Relaxed structures: amorphous SiO2/HfO2 with an oxide layer of 75% Ca and 25% Tm

Each slab has the added oxide between SiO2 below and HfO2 above. Learned potentials melted, quenched and relaxed it. DFT then relaxed only its middle, for up to 12 steps.

A slab (Ca6Hf24O105Si24Tm2), relaxed in r2SCAN:
161
Lattice="10.5 0 0 0 10.5 0 0 0 28" pbc="T T F"
O 3.771 7.743 5.018
O 9.585 5.311 5.122
O 9.465 2.635 5.245
O 9.933 0.17 5.296
O 1.26 6.575 5.295
O 5.697 9.625 5.299
O 1.648 9.165 5.396
O 7.476 1.032 5.659
Si 2.315 7.725 5.715
O 9.752 8.157 5.675
O 6.062 6.858 5.79
Si 5.131 8.196 5.805
Si 10.224 6.617 5.86
Si 9.016 1.282 6.013
O 4.958 1.707 5.996
Si 0.182 9.459 6.012
Si 6.038 0.501 6.122
Si 9.757 3.975 6.05
O 5.662 4.224 6.364
O 0.708 3.971 6.767
Si 4.71 3.021 6.934
O 3.136 3.356 6.962
Si 5.891 5.716 6.964
O 8.655 4.036 7.239
O 2.402 7.455 7.325
O 9.818 6.382 7.431
O 4.741 8.423 7.376
O 9.345 1.273 7.633
O 0.458 9.829 7.588
O 6.136 0.165 7.682
Si 1.774 3.389 7.832
O 4.539 5.926 7.855
O 7.151 5.95 7.953
Si 8.667 5.42 8.072
Si 3.788 7.325 8.132
O 1.317 1.88 8.263
Si 0.189 0.711 8.422
O 5.104 2.772 8.478
O 1.995 4.383 9.073
O 3.777 10.206 9.134
Si 5.445 10.394 9.107
O 8.941 5.411 9.688
O 3.583 7.522 9.713
O 10.463 0.384 9.958
O 5.648 9.039 10.041
Si 4.902 2.461 10.05
O 5.717 1.068 10.182
Si 3.987 9.014 10.241
O 3.34 2.589 10.389
Si 2.317 3.872 10.61
O 0.911 3.202 11.034
O 5.649 3.381 11.153
Si 8.662 5.767 11.263
Ca 5.01 5.784 11.408
Si 10.206 0.503 11.547
O 2.857 5.021 11.551
O 3.263 9.243 11.621
O 7.197 5.708 11.828
O 9.299 7.221 11.774
O 9.429 1.922 11.939
O 9.028 9.913 11.887
Si 10.348 3.252 12.226
O 9.557 4.699 12.173
O 0.939 0.299 12.508
Si 5.661 3.056 12.803
Si 8.904 8.515 12.754
O 4.518 7.338 12.984
Si 3.568 8.613 13.097
O 4.588 1.852 13.167
O 7.122 2.779 13.374
O 5.219 4.463 13.385
O 7.486 8.7 13.45
Ca 0.7 6.575 13.604
Ca 7.812 0.725 13.67
O 0.531 3.244 13.656
O 4.462 9.754 13.848
O 2.228 8.335 13.926
O 10.064 8.447 13.879
Ca 7.485 4.938 14.192
Si 4.362 0.796 14.399
Ca 4.121 5.804 14.535
Tm 0.895 10.071 14.474
O 9.554 0.623 15.075
O 2.878 0.901 15.12
Ca 6.15 8.509 15.115
O 5.771 0.795 15.229
O 2.064 5.651 15.262
O 9.772 5.377 15.429
O 6.063 6.27 15.392
Tm 0.823 3.933 15.532
O 0.904 10.115 16.828
O 0.613 2.203 16.931
O 4.203 7.505 16.949
O 7.594 10.039 16.886
Hf 9.37 0.757 17.009
O 7.616 4.86 17.02
O 7.741 2.09 17.05
O 4.268 2.168 17.095
O 0.624 7.339 17.076
O 7.711 7.416 17.099
O 4.243 10.138 17.086
Hf 2.454 6.334 17.158
Hf 2.585 0.806 17.281
Hf 5.995 0.825 17.31
O 4.086 4.991 17.321
Hf 9.297 6.14 17.264
Hf 5.941 6.053 17.383
O 1.473 4.678 17.681
Hf 7.729 3.465 18.539
Hf 0.706 8.76 18.542
Hf 4.347 3.42 18.598
O 9.508 4.59 18.6
Hf 4.232 8.76 18.6
Hf 7.727 8.776 18.59
O 9.496 9.871 18.58
Hf 0.565 3.248 18.687
O 2.451 9.913 18.824
O 5.99 9.889 18.843
O 6.01 4.572 18.88
O 9.422 2.048 19.041
O 5.972 2.089 19.025
O 2.456 2.245 18.983
O 2.476 7.329 19.02
O 5.923 7.36 19.032
O 9.447 7.368 19.066
O 0.702 3.256 20.713
O 4.208 3.255 20.706
O 7.706 3.257 20.709
O 0.707 8.507 20.723
O 4.209 8.508 20.723
O 7.71 8.51 20.724
O 0.706 0.729 20.91
O 4.207 0.728 20.909
O 7.707 0.729 20.917
O 0.708 5.981 20.91
O 4.208 5.982 20.906
O 7.707 5.984 20.911
Hf 2.457 1.846 21.193
Hf 5.957 1.844 21.195
Hf 9.456 1.847 21.198
Hf 2.458 7.098 21.204
Hf 5.957 7.099 21.203
Hf 9.458 7.1 21.205
Hf 0.707 4.51 22.297
Hf 4.207 4.508 22.291
Hf 7.705 4.508 22.295
Hf 0.707 9.763 22.305
Hf 4.206 9.763 22.306
Hf 7.707 9.761 22.309
O 2.457 0.413 22.727
O 5.953 0.41 22.73
O 9.458 0.412 22.731
O 2.458 3.217 22.662
O 5.956 3.215 22.664
O 9.453 3.216 22.67
O 2.459 5.657 22.724
O 5.955 5.656 22.724
O 9.457 5.657 22.725
O 2.457 8.469 22.677
O 5.958 8.467 22.679
O 9.46 8.469 22.68

A slab (Ca6Hf24O105Si24Tm2), relaxed in r2SCAN:
161
Lattice="10.5 0 0 0 10.5 0 0 0 29" pbc="T T F"
O 0.125 0.099 5.354
O 0.422 7.996 5.412
O 2.744 9.601 5.561
O 8.546 9.056 5.658
O 8.246 1.367 5.779
Si 1.164 9.407 5.82
O 8.871 6.288 5.922
O 7.656 3.997 5.963
Si 9.131 0.048 6.061
Si 9.46 7.758 6.142
O 4.395 0.877 6.511
O 6.388 6.367 6.498
O 4.925 8.612 6.576
Si 7.702 5.45 6.697
Si 3.871 9.848 6.746
Si 7.792 2.586 6.768
O 3.899 6.18 7.219
O 3.931 3.467 7.322
Si 5.206 7.167 7.259
O 6.352 2.299 7.422
O 1.158 9.436 7.432
Si 4.771 2.083 7.554
O 9.299 10.493 7.691
O 9.624 7.905 7.777
O 8.867 2.793 7.98
Si 3.706 4.853 8.154
Si 10.282 9.322 8.238
O 7.91 5.144 8.303
O 3.472 9.816 8.334
O 5.641 7.363 8.824
O 2.251 5.004 8.853
O 4.45 1.598 9.067
Si 8.786 3.986 9.091
O 4.843 4.941 9.33
O 10.317 4.357 9.45
Si 3.49 0.373 9.561
O 0.007 9.38 9.816
O 1.984 0.954 9.935
Si 1.06 5.272 9.887
O 0.576 6.803 9.874
Si 5.4 6.308 10.057
O 8.065 3.722 10.504
O 6.894 6.09 10.762
Si 0.43 8.144 10.758
O 3.949 10.102 10.931
O 4.516 6.799 11.28
O 1.946 8.368 11.315
Si 1.488 1.351 11.43
O 1.62 5.006 11.405
Si 7.748 4.938 11.529
O 10.433 1.74 11.73
O 2.424 2.579 11.922
O 9.814 8.063 11.893
Si 2.942 9.457 12.051
O 9.069 5.606 12.17
O 1.906 0.156 12.475
O 6.382 1.74 12.54
Si 1.922 3.941 12.631
O 6.771 4.391 12.696
Ca 2.753 6.642 12.763
Ca 6.218 7.259 12.812
O 6.27 9.419 13.05
Si 9.605 6.917 13.074
Si 10.088 2.32 13.259
O 3.467 8.697 13.342
Si 5.981 0.421 13.449
O 0.528 3.646 13.399
Si 6.9 2.964 13.495
O 8.554 2.737 13.644
O 3.043 4.557 13.579
O 0.556 6.739 13.747
O 4.51 0.776 14.086
O 8.434 7.384 14.063
O 0.07 1.264 14.357
O 5.256 6.622 14.722
O 6.974 0.669 14.772
Ca 2.271 0.945 14.81
O 6.059 3.18 14.869
Ca 7.245 8.834 15.347
Tm 4.328 4.753 15.361
Tm 4.049 8.258 15.489
Ca 8.872 1.188 15.756
Ca 0.718 7.579 15.858
Hf 5.293 1.268 16.012
O 3.547 2.606 16.015
O 2.814 6.414 16
O 2.369 9.558 16.038
O 5.347 9.765 16.188
O 8.487 9.865 16.901
O 6.674 1.719 17.485
O 9.7 7.399 17.617
O 1.675 1.13 17.716
O 4.245 4.645 17.688
O 9.501 1.664 17.779
O 1.692 4.492 17.798
O 6.901 4.626 17.828
O 4.214 7.946 17.787
O 4.187 0.982 17.855
O 9.397 4.546 17.934
O 1.703 7.996 17.936
Hf 2.863 2.822 17.991
O 7.144 8.018 17.971
Hf 2.825 6.249 18.08
Hf 2.711 9.833 18.056
Hf 8.064 2.982 18.349
Hf 8.161 6.207 18.292
Si 7.967 9.434 18.335
O 6.663 9.998 19.205
Hf 0.239 1.183 19.264
Hf 0.224 7.95 19.317
Hf 5.438 8.064 19.338
Hf 5.498 1.173 19.36
Hf 0.318 4.509 19.381
Hf 5.471 4.623 19.354
O 9.122 9.509 19.522
O 1.194 9.851 19.472
O 1.399 2.774 19.606
O 1.363 6.236 19.622
O 4.086 2.85 19.696
O 6.593 6.325 19.672
O 6.627 2.86 19.787
O 4.089 6.294 19.785
O 4.106 9.758 19.78
O 9.349 2.838 19.93
O 9.317 6.295 19.9
O 5.196 1.043 21.471
O 10.449 1.045 21.483
O 10.448 4.547 21.484
O 5.197 4.55 21.476
O 5.196 8.043 21.473
O 10.449 8.042 21.483
O 2.67 1.043 21.669
O 7.921 1.044 21.673
O 2.667 4.547 21.663
O 7.922 4.545 21.673
O 2.666 8.041 21.669
O 7.92 8.045 21.675
Hf 3.786 2.796 21.951
Hf 9.039 2.794 21.963
Hf 3.787 6.295 21.956
Hf 9.038 6.296 21.967
Hf 3.784 9.792 21.953
Hf 9.037 9.795 21.965
Hf 1.204 1.043 23.064
Hf 6.447 1.043 23.057
Hf 1.204 4.544 23.064
Hf 6.45 4.545 23.061
Hf 1.202 8.042 23.067
Hf 6.446 8.044 23.061
O 5.154 2.795 23.425
O 10.408 2.794 23.438
O 5.152 6.303 23.434
O 10.406 6.3 23.443
O 5.153 9.796 23.426
O 10.409 9.796 23.436
O 2.351 2.797 23.48
O 7.595 2.794 23.485
O 2.351 6.29 23.487
O 7.594 6.293 23.489
O 2.352 9.791 23.486
O 7.595 9.795 23.489

A slab (Ca6Hf24O105Si24Tm2), relaxed in r2SCAN:
161
Lattice="10.5 0 0 0 10.5 0 0 0 29" pbc="T T F"
O 7.008 1.477 5.41
O 7.602 4.289 5.443
O 7.91 9.407 5.496
O 3.692 1.853 5.611
O 3.615 4.779 5.711
O 8.846 6.849 5.669
O 2.352 7.379 5.786
O 5.194 10.15 5.814
O 0.074 8.82 6.019
O 2.514 9.981 6.113
Si 6.789 10.482 6.055
Si 7.038 2.917 6.18
Si 9.007 8.393 6.222
Si 7.943 5.652 6.316
Si 3.836 0.393 6.364
Si 3.943 3.288 6.365
Si 2.973 6.073 6.534
Si 1.629 8.667 6.507
O 6.534 6.389 6.628
O 5.534 3.272 6.721
O 8.116 2.613 7.346
O 1.665 5.462 7.285
O 4.109 6.675 7.54
O 2.869 3.189 7.595
O 8.678 5.124 7.68
O 6.96 10.434 7.676
O 8.649 8.45 7.82
O 0.127 3.354 7.899
O 3.984 0.674 7.97
Si 5.672 6.67 7.959
Si 1.584 4.051 8.063
O 1.655 8.47 8.133
Si 9.042 3.619 8.194
Si 7.398 9.168 8.596
O 6.181 8.06 8.655
O 5.913 5.393 8.927
Si 3.461 0.419 9.442
O 1.812 0.563 9.368
Si 1.712 9.383 9.45
O 8.735 3.187 9.694
O 1.748 4.216 9.666
O 3.307 9.341 9.93
O 7.598 9.581 10.113
O 0.427 9.068 10.323
O 5.307 3.595 10.405
O 4.186 1.286 10.578
O 6.878 1.607 10.614
Si 5.891 5.079 10.561
O 9.492 0.861 10.752
Si 8.417 2.074 10.837
O 10.073 5.047 11.023
Si 5.467 2.19 11.146
Si 1.165 4.67 11.096
O 7.351 5.2 11.343
Si 10.166 10.024 11.412
O 4.754 5.801 11.531
O 2.015 6.033 11.47
Si 7.468 9.438 11.749
Si 8.801 4.643 11.997
O 6.123 8.521 11.963
O 9.051 8.929 12.001
O 8.59 3.013 12.153
O 1.436 3.597 12.28
Si 3.38 6.256 12.32
Ca 2.457 1.345 12.437
O 3.501 7.864 12.585
O 0.658 10.388 12.601
O 7.408 0.168 12.736
O 5.231 2.378 12.702
Si 4.841 8.747 12.963
O 4.329 10.222 13.264
O 9.3 5.112 13.471
O 3.138 5.597 13.804
Ca 10.067 8.861 14.118
Ca 6.108 0.9 14.275
Ca 4.439 3.745 14.251
Tm 0.911 4.52 14.271
O 5.279 7.935 14.356
O 2.851 2.154 14.474
O 8.07 7.909 14.506
O 1.439 9.636 15.246
Si 6.672 8.095 15.267
O 0.666 6.432 15.423
Tm 2.794 7.966 15.367
O 0.186 3.099 15.546
Ca 8.697 5.945 15.483
O 5.717 2.689 15.657
Hf 2.697 0.686 15.753
O 6.586 9.563 15.96
O 3.93 9.656 16.064
O 6.596 6.76 16.246
O 1.559 1.231 17.281
O 1.987 7.834 17.292
O 9.447 1.126 17.443
O 4.059 1.197 17.412
O 1.573 4.531 17.432
O 4.25 4.65 17.423
O 9.496 4.782 17.396
O 9.578 7.801 17.377
Hf 0.206 2.845 17.466
Ca 0.383 9.751 17.512
Hf 5.405 2.853 17.555
Hf 0.589 6.312 17.61
Hf 5.416 9.973 17.64
O 4.708 7.956 17.763
Hf 5.619 6.12 17.953
O 6.763 4.254 18.076
O 6.546 1.309 18.183
O 7.191 9.471 18.64
Hf 8.323 0.859 18.992
Hf 2.875 4.516 19.045
Hf 2.815 1.122 19.107
Hf 8.418 4.723 19.08
O 7.202 6.493 19.122
Hf 3.074 8.081 19.057
Hf 8.508 8.054 19.059
O 1.943 9.79 19.132
O 1.883 6.337 19.249
O 1.661 2.802 19.255
O 9.255 2.836 19.39
O 4.287 2.838 19.472
O 9.744 6.289 19.524
O 9.597 9.782 19.537
O 4.426 9.902 19.482
O 4.378 6.204 19.572
O 3.196 1.069 21.183
O 8.446 1.052 21.182
O 3.196 4.563 21.176
O 8.446 4.552 21.177
O 3.196 8.071 21.18
O 8.446 8.055 21.18
O 0.475 1.062 21.378
O 5.725 1.06 21.375
O 0.475 4.559 21.378
O 5.725 4.56 21.372
O 0.473 8.064 21.38
O 5.725 8.063 21.374
Hf 4.61 2.81 21.661
Hf 9.861 2.809 21.664
Hf 4.613 6.311 21.658
Hf 9.863 6.309 21.663
Hf 4.609 9.812 21.665
Hf 9.859 9.811 21.667
Hf 1.946 1.065 22.77
Hf 7.195 1.055 22.767
Hf 1.951 4.562 22.764
Hf 7.198 4.554 22.762
Hf 1.948 8.065 22.766
Hf 7.196 8.055 22.765
O 3.244 2.818 23.138
O 8.49 2.803 23.135
O 3.246 6.315 23.13
O 8.495 6.299 23.135
O 3.241 9.816 23.14
O 8.49 9.8 23.141
O 0.8 2.814 23.194
O 6.049 2.808 23.189
O 0.805 6.314 23.189
O 6.052 6.308 23.186
O 0.798 9.817 23.195
O 6.048 9.808 23.193

A slab (Ca6Hf24O105Si24Tm2), relaxed in r2SCAN:
161
Lattice="10.5 0 0 0 10.5 0 0 0 29" pbc="T T F"
O 0.666 5.363 5.296
O 9.705 2.914 5.378
O 4.953 0.424 5.736
O 2.442 7.147 5.665
O 10.183 0.298 5.805
O 7.594 1.298 5.816
O 0.193 8.203 5.902
O 2.316 9.972 5.902
Si 10.303 4.247 6.111
O 4.221 5.457 6.144
Si 0.956 6.766 6.119
Si 9.18 1.547 6.154
O 5.508 2.968 6.271
Si 6.073 1.426 6.418
O 6.653 5.391 6.409
O 4.506 8.368 6.364
Si 0.749 9.684 6.368
Si 3.874 9.891 6.439
O 9.153 5.271 6.57
Si 3.725 6.947 6.601
Si 5.353 4.503 6.788
O 0.578 3.699 7.433
Si 7.882 5.614 7.415
O 0.909 6.389 7.718
O 9.308 1.839 7.753
O 6.154 0.969 7.984
O 0.769 9.697 8.001
O 3.804 10.355 8.003
O 7.91 7.113 8.065
O 3.369 6.848 8.198
O 5.13 4.514 8.41
Si 10.492 2.656 8.528
O 6.581 9.19 8.526
O 7.689 4.542 8.636
O 1.204 1.643 8.906
Si 2.011 6.292 8.904
Si 4.909 0.551 8.953
Si 6.928 7.808 9.14
Si 0.921 0.077 9.353
Si 6.274 5.024 9.411
O 5.916 6.6 9.504
O 2.091 4.8 9.586
O 4.536 1.939 9.8
Ca 7.85 10.419 9.891
O 9.956 0.068 10.034
O 9.909 3.187 9.961
O 1.664 7.307 10.11
O 5.219 10.154 10.324
O 1.946 10.087 10.463
O 7.609 8.133 10.61
O 6.231 4.541 10.917
Si 2.235 4.505 11.16
Si 4.364 2.156 11.412
Si 2.388 7.453 11.537
Si 9.917 3.065 11.584
O 3.272 3.356 11.62
O 3.672 8.411 11.686
Si 4.419 9.857 11.713
O 0.789 4.106 11.94
O 2.778 5.862 11.895
Ca 0.361 10.107 12.032
O 3.744 0.813 12.104
O 8.388 3.532 12.057
Si 8.185 8.131 12.132
O 5.795 2.505 12.22
Si 6.785 3.857 12.26
O 9.161 6.876 12.339
O 8.627 9.669 12.297
O 10.154 1.753 12.459
O 1.288 7.916 12.644
O 5.533 9.707 12.869
O 7.154 7.838 13.441
O 6.697 4.777 13.577
Ca 8.395 0.834 13.824
Tm 1.523 4.336 14.192
Tm 8.576 6.01 14.15
Si 6.085 8.894 14.173
Si 1.443 7.663 14.292
O 2.348 6.366 14.608
O 9.927 4.423 14.783
O 2.038 9.107 14.775
O 10.469 7.35 14.917
Ca 4.831 5.665 14.956
O 5.005 8.013 14.956
O 9.88 10.022 14.985
O 1.102 2.357 15.073
O 3.371 3.871 15.146
O 6.798 10.072 15.058
Hf 1.119 0.331 15.599
O 8.222 1.914 15.837
O 8.137 7.006 16.016
Hf 9.838 3.079 16.283
O 2.962 0.806 16.39
Hf 9.641 8.49 16.421
Ca 3.62 8.961 16.455
Hf 2.818 2.781 16.703
Hf 7.011 0.592 16.948
O 5.889 5.599 17.027
O 0.163 1.311 17.112
O 0.889 9.444 17.238
O 1.145 3.922 17.255
O 8.661 4.241 17.547
O 8.343 9.779 17.469
O 5.304 10.093 17.611
O 4.353 3.465 17.836
Hf 7.691 6.108 17.762
O 9.317 7.466 18.226
O 4.139 7.22 18.415
O 7.099 1.902 18.508
Hf 4.804 5.246 18.722
Hf 0.912 0.487 18.783
O 2.279 2.05 18.855
O 6.779 7.495 18.985
O 10.155 2.192 19.338
Hf 8.411 3.209 19.336
Hf 1.221 3.789 19.317
Hf 4.941 8.832 19.254
Hf 8.316 8.843 19.344
Ca 4.617 1.658 19.358
O 6.658 4.751 19.565
O 2.977 4.799 19.723
O 3.312 10.055 19.658
O 9.988 4.704 19.801
O 6.625 9.952 19.839
O 10.004 9.969 19.771
O 1.326 3.435 21.413
O 4.829 3.432 21.408
O 8.328 3.436 21.407
O 1.335 8.685 21.394
O 4.829 8.684 21.405
O 8.328 8.686 21.398
O 1.333 0.715 21.591
O 4.834 0.711 21.604
O 8.331 0.713 21.598
O 1.335 5.96 21.597
O 4.832 5.96 21.598
O 8.332 5.963 21.596
Hf 3.083 4.844 21.891
Hf 6.582 4.846 21.887
Hf 10.081 4.848 21.892
Hf 3.081 10.097 21.883
Hf 6.582 10.098 21.889
Hf 10.082 10.101 21.877
Hf 1.331 2.18 22.992
Hf 4.833 2.183 22.993
Hf 8.332 2.185 22.991
Hf 1.335 7.437 22.981
Hf 4.833 7.431 22.988
Hf 8.333 7.436 22.983
O 10.083 8.731 23.348
O 3.078 1.034 23.412
O 6.585 1.035 23.419
O 10.084 1.036 23.409
O 3.081 3.477 23.367
O 6.58 3.477 23.362
O 10.075 3.481 23.369
O 3.084 6.286 23.413
O 6.583 6.285 23.411
O 10.084 6.291 23.411
O 3.076 8.729 23.358
O 6.585 8.726 23.36

A slab (Ca6Hf24O105Si24Tm2), relaxed in r2SCAN:
161
Lattice="10.5 0 0 0 10.5 0 0 0 29" pbc="T T F"
O 9.567 7.525 5.247
O 6.724 8.22 5.225
O 1.742 6.793 5.703
O 4.538 7.1 5.746
Si 8.147 7.855 6.015
Si 0.199 6.823 6.225
Si 5.357 8.448 6.164
O 7.968 3.675 6.395
O 10.166 5.298 6.475
Si 3.17 6.574 6.475
O 4.016 9.436 6.506
O 6.979 1.038 6.688
O 5.403 3.307 6.675
O 3.407 5.007 6.726
O 8.493 9.266 6.797
O 7.877 6.436 6.859
Si 6.842 2.643 7.023
Si 8.683 5.002 7.081
O 6.141 8.973 7.521
Si 7.304 10.127 7.508
Si 4.506 4.257 7.642
O 0.11 7.643 7.627
O 3.148 7.397 7.879
Si 3.329 9.028 7.954
O 1.824 9.548 8.204
O 6.963 2.756 8.633
O 5.345 5.358 8.555
O 3.683 3.305 8.653
O 8.854 4.557 8.654
Si 0.592 8.653 8.791
O 7.638 0.006 9.035
O 9.391 1.949 9.281
O 4.172 9.455 9.27
O 10.077 9.801 9.274
Si 8.338 3.202 9.402
Si 9.019 0.391 9.753
O 5.397 7.356 9.963
Si 5.423 5.783 10.087
O 1.004 7.919 10.19
Si 3.632 3.448 10.31
Si 4.623 8.594 10.546
O 2.107 3.35 10.832
O 4.254 4.913 10.785
O 6.862 5.584 10.762
O 8.162 3.462 11.006
O 4.356 2.247 11.11
O 8.617 0.187 11.305
O 3.363 8.033 11.335
O 5.597 9.372 11.539
Si 1.794 8.252 11.614
Si 7.509 4.706 11.925
Tm 2.423 1.463 12
Ca 0.507 4.419 11.992
O 1.613 9.742 12.221
O 0.365 2.162 12.378
O 8.801 5.551 12.557
O 1.467 6.943 12.574
Ca 6.43 1.948 12.683
O 8.78 8.276 12.689
Si 8.496 9.872 12.721
O 6.46 4.161 12.989
O 4.426 0.428 13.128
Si 5.472 9.627 13.149
O 7.027 10.247 13.333
O 9.622 0.096 13.596
Si 9.913 1.734 13.628
Si 8.546 6.918 13.578
O 8.576 2.585 13.717
O 2.931 2.347 13.929
Si 2.114 6.299 13.997
O 1.349 4.853 14.071
O 3.688 6.074 14.12
O 7.153 6.663 14.223
O 5.036 8.637 14.238
Si 3.994 1.216 14.569
Tm 4.629 4.135 14.602
O 9.668 6.653 14.749
Ca 1.175 10.054 14.741
O 5.335 2.065 14.809
O 0.417 1.702 14.906
Ca 8.167 4.448 15.058
O 1.594 7.436 15.106
O 3.18 0.237 15.501
Ca 5.413 7.046 15.646
Hf 1.356 3.305 15.672
Si 0.088 7.507 15.814
O 10.062 9.027 15.839
O 6.147 4.684 15.954
O 10.073 4.036 16.196
O 3.184 4.072 16.151
O 0.262 7.249 17.381
O 1.633 2.527 17.483
Ca 3.182 9.561 17.535
O 5.08 8.196 17.591
O 4.974 0.327 17.845
O 8.196 5.568 17.765
O 8.03 8.221 17.786
O 1.052 10.376 17.767
O 8.246 0.212 17.864
O 4.587 5.631 17.861
Hf 6.371 4.495 17.96
Hf 9.831 9.343 18.011
Hf 9.762 4.257 18.183
O 1.222 5.035 18.157
O 7.856 3.092 18.292
Hf 3.071 4.121 18.263
Hf 6.485 9.508 18.291
O 5.009 3.111 18.423
O 2.765 7.877 19.031
Hf 1.272 1.357 19.211
O 10.126 2.65 19.334
Hf 1.159 6.727 19.325
Hf 4.598 7 19.323
Hf 4.56 1.44 19.423
Hf 8.387 1.498 19.389
Hf 8.162 6.925 19.369
O 2.857 2.669 19.647
O 9.975 8.036 19.578
O 2.964 0.174 19.779
O 9.963 0.191 19.806
O 6.45 5.55 19.761
O 9.814 5.504 19.834
O 6.398 8.158 19.785
O 6.506 0.505 19.857
O 3.013 5.506 19.878
O 1.193 1.417 21.495
O 4.705 1.418 21.492
O 8.198 1.423 21.493
O 1.202 6.666 21.488
O 4.697 6.668 21.49
O 8.197 6.671 21.487
O 1.199 4.137 21.684
O 4.698 4.139 21.68
O 8.198 4.144 21.688
O 1.196 9.389 21.685
O 4.698 9.39 21.689
O 8.197 9.394 21.684
Hf 2.947 0.003 21.976
Hf 6.448 0.009 21.977
Hf 9.947 0.009 21.977
Hf 2.948 5.255 21.971
Hf 6.447 5.257 21.97
Hf 9.949 5.255 21.97
Hf 1.197 2.67 23.078
Hf 4.699 2.671 23.075
Hf 8.198 2.671 23.079
Hf 1.196 7.916 23.073
Hf 4.697 7.918 23.076
Hf 8.197 7.921 23.072
O 2.95 1.374 23.445
O 2.948 6.622 23.446
O 6.447 6.625 23.445
O 9.95 6.625 23.442
O 6.452 1.376 23.453
O 9.945 1.375 23.453
O 2.949 3.816 23.501
O 6.445 3.819 23.499
O 9.949 3.818 23.502
O 2.944 9.065 23.504
O 6.448 9.067 23.502
O 9.946 9.066 23.501

A slab (Ca6Hf24O105Si24Tm2), relaxed in r2SCAN:
161
Lattice="10.5 0 0 0 10.5 0 0 0 29" pbc="T T F"
O 8.241 4.316 5.266
O 5.349 4.508 5.399
O 0.232 5.026 5.386
O 10.277 2.437 5.788
O 2.716 5.594 5.8
O 0.695 7.567 5.856
Si 9.689 3.949 5.972
O 0.072 10.287 6.034
Si 6.854 4.629 6.081
O 8.18 1.117 6.228
Si 1.188 6.043 6.203
O 2.595 9.152 6.215
Si 3.985 4.705 6.325
O 5.634 1.477 6.448
Si 0.996 9.025 6.523
Si 9.772 1.103 6.586
O 3.477 3.138 6.563
O 6.851 6.189 6.591
O 5.046 8.304 7.028
Si 7.044 1.832 7.143
O 6.988 3.467 7.233
Si 4.295 1.884 7.26
Si 3.743 9.258 7.364
Si 5.669 6.847 7.53
O 3.729 0.395 7.578
O 9.613 4.097 7.599
O 4.532 5.652 7.575
O 0.929 5.877 7.814
O 0.747 9.041 8.133
O 9.845 1.242 8.238
O 7.288 1.22 8.639
O 4.702 2.615 8.645
Si 10.188 5.199 8.637
O 3.22 8.6 8.757
O 8.946 6.193 8.922
O 6.398 7.083 8.955
Si 8.69 1.414 9.426
Si 1.627 8.743 9.451
O 0.294 4.414 9.9
O 0.532 7.635 10.095
O 6.019 9.479 10.13
Si 4.474 2.705 10.221
Si 9.462 7.11 10.226
Si 6.672 8.06 10.235
O 8.435 2.763 10.371
O 3.825 4.205 10.375
O 8.311 8.168 10.414
O 9.129 0.298 10.534
O 3.532 1.537 10.765
O 1.902 9.588 10.787
O 5.856 2.651 11.051
Ca 4.178 9.899 11.078
Si 0.386 4.974 11.421
O 1.904 5.715 11.435
O 9.744 6.138 11.542
O 6.179 7.237 11.564
Ca 1.517 1.708 11.653
Si 7.354 2.802 11.655
Si 3.242 4.816 11.734
Si 8.842 0.298 12.141
O 0.295 3.723 12.396
O 7.724 1.415 12.466
O 4.374 5.625 12.572
Ca 1.59 7.815 12.588
O 2.879 3.606 12.712
O 3.964 8.189 12.734
O 10.314 0.624 12.818
O 7.252 3.883 12.818
Si 5.136 7.083 12.774
O 8.303 9.441 12.829
O 1.785 1.521 13.915
O 1.204 5.86 13.945
Ca 4.973 3.76 14.007
O 10.215 8.187 14.062
O 5.976 6.793 14.164
Hf 1.363 3.788 14.281
Si 8.916 9.139 14.316
Si 0.223 0.976 14.501
O 10.222 2.516 14.835
Ca 8.237 3.598 14.815
O 8.533 5.888 14.922
O 9.312 0.066 14.993
Si 7.221 6.811 15.245
O 7.813 8.358 15.227
O 3.022 3.51 15.286
Hf 10.494 6.533 15.318
O 4.995 1.102 15.813
O 6.229 3.937 15.827
O 1.015 0.456 15.922
Tm 2.93 1.511 15.852
O 0.498 4.66 16.079
O 1.038 7.743 16.432
O 6.691 6.474 16.725
Tm 10.32 0.952 17.607
Hf 5.637 4.479 17.562
O 3.863 9.951 17.649
Hf 5.241 1.032 17.727
O 4.057 2.863 17.695
O 9.233 2.937 17.683
O 4.309 6.038 17.727
Ca 5.504 8.133 17.711
O 9.268 9.531 17.756
O 9.787 6.292 17.876
Hf 0.229 4.314 18.006
O 1.334 2.479 18.186
Hf 0.316 8.248 18.152
O 6.585 10.206 18.297
O 6.479 2.503 18.402
O 1.153 10.121 18.708
O 7.115 4.81 18.961
O 1.852 4.798 19.108
O 1.917 7.75 19.219
Hf 8.126 2.918 19.349
Hf 2.964 2.959 19.327
Hf 8.344 6.325 19.345
O 7.107 7.827 19.271
Hf 3.27 6.255 19.365
Hf 2.957 9.636 19.361
Hf 8.109 9.604 19.355
O 9.059 1.05 19.709
O 3.936 1.065 19.756
O 9.537 4.475 19.843
O 4.311 8.056 19.84
O 4.301 4.463 19.888
O 9.584 8.03 19.903
O 3.039 2.777 21.497
O 8.288 2.771 21.497
O 3.038 6.272 21.497
O 8.287 6.275 21.497
O 3.037 9.771 21.496
O 8.287 9.773 21.498
O 0.318 2.772 21.693
O 5.566 2.772 21.695
O 0.316 6.268 21.694
O 5.566 6.274 21.692
O 0.314 9.771 21.694
O 5.567 9.773 21.694
Hf 4.455 1.022 21.978
Hf 9.703 1.022 21.98
Hf 4.453 4.523 21.98
Hf 9.703 4.52 21.98
Hf 4.453 8.023 21.979
Hf 9.702 8.019 21.979
Hf 1.791 2.771 23.083
Hf 7.04 2.772 23.084
Hf 1.79 6.269 23.083
Hf 7.039 6.272 23.082
Hf 1.789 9.77 23.081
Hf 7.041 9.772 23.084
O 3.087 1.024 23.448
O 0.645 1.022 23.506
O 5.895 1.022 23.509
O 8.337 1.025 23.455
O 0.643 4.52 23.51
O 3.086 4.525 23.455
O 5.893 4.524 23.507
O 8.334 4.523 23.452
O 0.646 8.02 23.504
O 3.087 8.022 23.454
O 5.896 8.025 23.506
O 8.338 8.022 23.455
